Relaxed surfaces of ZnSiAl2P4 (I-42m)

Miller indices refer to the conventional cell with roughly a = 5.4 Å, c = 10.8 Å. A slab's termination, or an adsorbate's site, needn't be the most stable one. Unless it was free, the lattice is the bulk crystal's, which may come from another functional.

A (102) slab with H added as an adsorbate (8 Al, 1 H, 16 P, 4 Si and 4 Zn atoms, net moment 1 μB), relaxed in r2SCAN with the first 16 atoms held:
33
Lattice="5.4321 0 0 0 15.2543 0 0 0 19.7848" pbc="T T F"
P 4.018 1.943 5.509
P 4.128 5.799 5.561
P 4.18 9.413 5.636
P 3.969 13.314 5.654
Zn 5.189 0.037 6.17
Al 5.149 3.778 6.22
Si 5.157 7.547 6.29
Al 5.18 11.461 6.265
Al 2.918 1.861 7.564
Zn 2.829 5.669 7.627
Al 2.789 9.504 7.555
Si 2.873 13.354 7.582
P 1.406 7.593 7.717
P 1.553 11.489 7.702
P 1.536 15.172 7.7
P 1.443 3.754 7.791
P 4.113 9.445 9.548
P 4.171 13.336 9.479
P 4.248 1.91 9.585
P 4.259 5.605 9.597
Zn 0.055 11.369 9.598
Si 0.146 3.743 9.7
Al 0.119 7.58 9.746
Al 0.205 15.235 9.706
Zn 2.471 1.82 11.119
Al 2.467 5.611 11.067
Al 2.492 13.449 11.068
Si 2.805 9.346 11.354
P 1.606 11.275 11.418
P 1.235 3.756 11.636
P 1.444 7.612 11.699
P 1.264 15.179 11.801
H 0.914 11.231 12.649

A (102) slab with H added as an adsorbate (8 Al, 1 H, 16 P, 4 Si and 4 Zn atoms, net moment 0.3 μB), relaxed in r2SCAN with the first 16 atoms held:
33
Lattice="5.4321 0 0 0 15.2543 0 0 0 19.7848" pbc="T T F"
P 4.018 1.943 5.509
P 4.128 5.799 5.561
P 4.18 9.413 5.636
P 3.969 13.314 5.654
Zn 5.189 0.037 6.17
Al 5.149 3.778 6.22
Si 5.157 7.547 6.29
Al 5.18 11.461 6.265
Al 2.918 1.861 7.564
Zn 2.829 5.669 7.627
Al 2.789 9.504 7.555
Si 2.873 13.354 7.582
P 1.406 7.593 7.717
P 1.553 11.489 7.702
P 1.536 15.172 7.7
P 1.443 3.754 7.791
P 4.156 13.286 9.497
P 4.257 1.929 9.588
P 4.264 5.611 9.584
P 4.107 9.476 9.573
Al 0.125 15.211 9.61
Si 0.159 3.766 9.685
Al 0.125 7.596 9.749
Zn 0.166 11.361 9.687
Si 2.348 9.451 10.912
Al 2.468 5.646 11.034
Al 2.455 13.042 11.04
Zn 2.529 2.013 11.113
P 1.56 15.141 11.526
P 1.206 3.806 11.664
P 1.451 7.611 11.726
P 1.37 11.202 11.808
H 0.65 15.08 12.608

A (102) slab with H added as an adsorbate (8 Al, 1 H, 16 P, 4 Si and 4 Zn atoms, net moment 1 μB), relaxed in r2SCAN with the first 16 atoms held:
33
Lattice="5.4321 0 0 0 15.2543 0 0 0 19.7848" pbc="T T F"
P 4.018 1.943 5.509
P 4.128 5.799 5.561
P 4.18 9.413 5.636
P 3.969 13.314 5.654
Zn 5.189 0.037 6.17
Al 5.149 3.778 6.22
Si 5.157 7.547 6.29
Al 5.18 11.461 6.265
Al 2.918 1.861 7.564
Zn 2.829 5.669 7.627
Al 2.789 9.504 7.555
Si 2.873 13.354 7.582
P 1.406 7.593 7.717
P 1.553 11.489 7.702
P 1.536 15.172 7.7
P 1.443 3.754 7.791
P 4.078 9.464 9.55
P 4.172 13.272 9.483
P 4.273 1.921 9.577
P 4.26 5.611 9.592
Al 0.143 15.19 9.644
Si 0.158 3.772 9.692
Zn 0.155 11.31 9.697
Al 0.096 7.617 9.753
Zn 2.529 2.012 11.104
Al 2.465 5.674 11.063
Al 2.471 13.021 11.062
Si 2.762 9.459 11.396
P 1.619 15.135 11.481
P 1.216 3.808 11.654
P 1.446 7.643 11.667
P 1.359 11.183 11.754
H 3.732 9.427 12.522

A (102) slab with H added as an adsorbate (8 Al, 1 H, 16 P, 4 Si and 4 Zn atoms, net moment 1 μB), relaxed in r2SCAN with the first 16 atoms held:
33
Lattice="5.4321 0 0 0 15.2543 0 0 0 19.7848" pbc="T T F"
P 4.018 1.943 5.509
P 4.128 5.799 5.561
P 4.18 9.413 5.636
P 3.969 13.314 5.654
Zn 5.189 0.037 6.17
Al 5.149 3.778 6.22
Si 5.157 7.547 6.29
Al 5.18 11.461 6.265
Al 2.918 1.861 7.564
Zn 2.829 5.669 7.627
Al 2.789 9.504 7.555
Si 2.873 13.354 7.582
P 1.406 7.593 7.717
P 1.553 11.489 7.702
P 1.536 15.172 7.7
P 1.443 3.754 7.791
P 4.113 13.299 9.508
P 4.273 1.91 9.583
P 4.264 5.588 9.579
P 4.107 9.484 9.572
Al 0.141 15.154 9.644
Si 0.164 3.739 9.691
Al 0.064 7.582 9.729
Zn 0.137 11.415 9.662
Al 2.46 5.645 11.015
Si 2.421 9.524 11.009
Zn 2.523 1.95 11.124
P 1.626 15.101 11.442
P 1.23 3.804 11.649
P 1.439 7.651 11.649
Al 2.892 13.083 11.56
P 1.382 11.245 11.721
H 3.965 13.12 12.728

A (102) slab with H added as an adsorbate (8 Al, 1 H, 16 P, 4 Si and 4 Zn atoms, net moment 1 μB), relaxed in r2SCAN with the first 16 atoms held:
33
Lattice="5.4321 0 0 0 15.2543 0 0 0 19.7848" pbc="T T F"
P 4.018 1.943 5.509
P 4.128 5.799 5.561
P 4.18 9.413 5.636
P 3.969 13.314 5.654
Zn 5.189 0.037 6.17
Al 5.149 3.778 6.22
Si 5.157 7.547 6.29
Al 5.18 11.461 6.265
Al 2.918 1.861 7.564
Zn 2.829 5.669 7.627
Al 2.789 9.504 7.555
Si 2.873 13.354 7.582
P 1.406 7.593 7.717
P 1.553 11.489 7.702
P 1.536 15.172 7.7
P 1.443 3.754 7.791
P 4.157 13.315 9.492
P 4.263 1.91 9.587
Si 0.1 3.793 9.642
P 4.192 5.608 9.603
P 4.116 9.46 9.577
Al 0.097 7.541 9.74
Zn 0.106 11.381 9.655
Al 0.202 15.198 9.712
Si 2.429 9.501 11.015
Zn 2.491 1.632 11.116
Al 2.428 13.244 11.056
P 1.532 3.77 11.356
Al 2.872 5.758 11.594
P 1.437 7.675 11.674
P 1.397 11.262 11.722
P 1.276 15.07 11.787
H 3.728 5.592 12.918

A (102) slab (8 Al, 16 P, 4 Si and 4 Zn atoms), relaxed in r2SCAN with the first 16 atoms held:
32
Lattice="5.4321 0 0 0 15.2543 0 0 0 19.7848" pbc="T T F"
P 4.018 1.943 5.509
P 4.128 5.799 5.561
P 4.18 9.413 5.636
P 3.969 13.314 5.654
Zn 5.189 0.037 6.17
Al 5.149 3.778 6.22
Si 5.157 7.547 6.29
Al 5.18 11.461 6.265
Al 2.918 1.861 7.564
Zn 2.829 5.669 7.627
Al 2.789 9.504 7.555
Si 2.873 13.354 7.582
P 1.406 7.593 7.717
P 1.553 11.489 7.702
P 1.536 15.172 7.7
P 1.443 3.754 7.791
P 4.159 13.324 9.494
P 4.252 1.906 9.585
P 4.267 5.589 9.584
P 4.121 9.485 9.568
Si 0.157 3.725 9.702
Al 0.072 7.573 9.73
Zn 0.115 11.408 9.655
Al 0.203 15.218 9.721
Al 2.463 5.616 11.021
Si 2.439 9.529 10.995
Zn 2.473 1.787 11.116
Al 2.433 13.297 11.066
P 1.253 3.763 11.633
P 1.461 7.664 11.648
P 1.409 11.277 11.723
P 1.303 15.135 11.776

A (102) slab (8 Al, 16 P, 4 Si and 4 Zn atoms), relaxed in HSE06+D4 with the first 16 atoms held:
32
Lattice="5.4321 0 0 0 15.2543 0 0 0 19.7848" pbc="T T F"
P 4.018 1.943 5.509
P 4.128 5.799 5.561
P 4.18 9.413 5.636
P 3.969 13.314 5.654
Zn 5.189 0.037 6.17
Al 5.149 3.778 6.22
Si 5.157 7.547 6.29
Al 5.18 11.461 6.265
Al 2.918 1.861 7.564
Zn 2.829 5.669 7.627
Al 2.789 9.504 7.555
Si 2.873 13.354 7.582
P 1.406 7.593 7.717
P 1.553 11.489 7.702
P 1.536 15.172 7.7
P 1.443 3.754 7.791
P 4.127 9.463 9.537
P 4.154 13.325 9.467
P 4.259 1.903 9.559
P 4.282 5.576 9.565
Zn 0.099 11.403 9.639
Si 0.16 3.716 9.674
Al 0.07 7.557 9.701
Al 0.196 15.213 9.692
Si 2.441 9.521 10.938
Al 2.457 5.609 10.963
Al 2.418 13.29 11.013
Zn 2.467 1.767 11.09
P 1.248 3.766 11.594
P 1.473 7.659 11.597
P 1.431 11.26 11.688
P 1.277 15.106 11.74

A (102) slab with H added as an adsorbate (8 Al, 1 H, 16 P, 4 Si and 4 Zn atoms, net moment 1 μB), relaxed in HSE06+D4 with the first 16 atoms held:
33
Lattice="5.4321 0 0 0 15.2543 0 0 0 19.7848" pbc="T T F"
P 4.018 1.943 5.509
P 4.128 5.799 5.561
P 4.18 9.413 5.636
P 3.969 13.314 5.654
Zn 5.189 0.037 6.17
Al 5.149 3.778 6.22
Si 5.157 7.547 6.29
Al 5.18 11.461 6.265
Al 2.918 1.861 7.564
Zn 2.829 5.669 7.627
Al 2.789 9.504 7.555
Si 2.873 13.354 7.582
P 1.406 7.593 7.717
P 1.553 11.489 7.702
P 1.536 15.172 7.7
P 1.443 3.754 7.791
P 4.112 9.424 9.516
P 4.167 13.341 9.454
P 4.254 1.91 9.558
P 4.271 5.595 9.579
Zn 0.034 11.361 9.574
Si 0.147 3.737 9.671
Al 0.114 7.569 9.716
Al 0.2 15.237 9.68
Al 2.456 5.607 11.011
Al 2.476 13.441 11.017
Zn 2.456 1.805 11.077
Si 2.798 9.342 11.301
P 1.61 11.265 11.374
P 1.227 3.76 11.597
P 1.448 7.607 11.651
P 1.242 15.152 11.769
H 0.94 11.211 12.614

A (102) slab with H added as an adsorbate (8 Al, 1 H, 16 P, 4 Si and 4 Zn atoms, net moment 1 μB), relaxed in HSE06+D4 with the first 16 atoms held:
33
Lattice="5.4321 0 0 0 15.2543 0 0 0 19.7848" pbc="T T F"
P 4.018 1.943 5.509
P 4.128 5.799 5.561
P 4.18 9.413 5.636
P 3.969 13.314 5.654
Zn 5.189 0.037 6.17
Al 5.149 3.778 6.22
Si 5.157 7.547 6.29
Al 5.18 11.461 6.265
Al 2.918 1.861 7.564
Zn 2.829 5.669 7.627
Al 2.789 9.504 7.555
Si 2.873 13.354 7.582
P 1.406 7.593 7.717
P 1.553 11.489 7.702
P 1.536 15.172 7.7
P 1.443 3.754 7.791
P 4.124 9.461 9.534
P 4.153 13.289 9.466
P 4.261 1.926 9.562
P 4.269 5.594 9.565
Al 0.108 15.207 9.576
Si 0.153 3.757 9.654
Al 0.106 7.575 9.712
Zn 0.145 11.357 9.669
Si 2.421 9.443 10.923
Al 2.455 5.639 10.978
Al 2.446 13.024 10.987
Zn 2.522 2.005 11.085
P 1.537 15.116 11.47
P 1.19 3.811 11.623
P 1.454 7.609 11.655
P 1.393 11.181 11.767
H 0.637 15.04 12.558
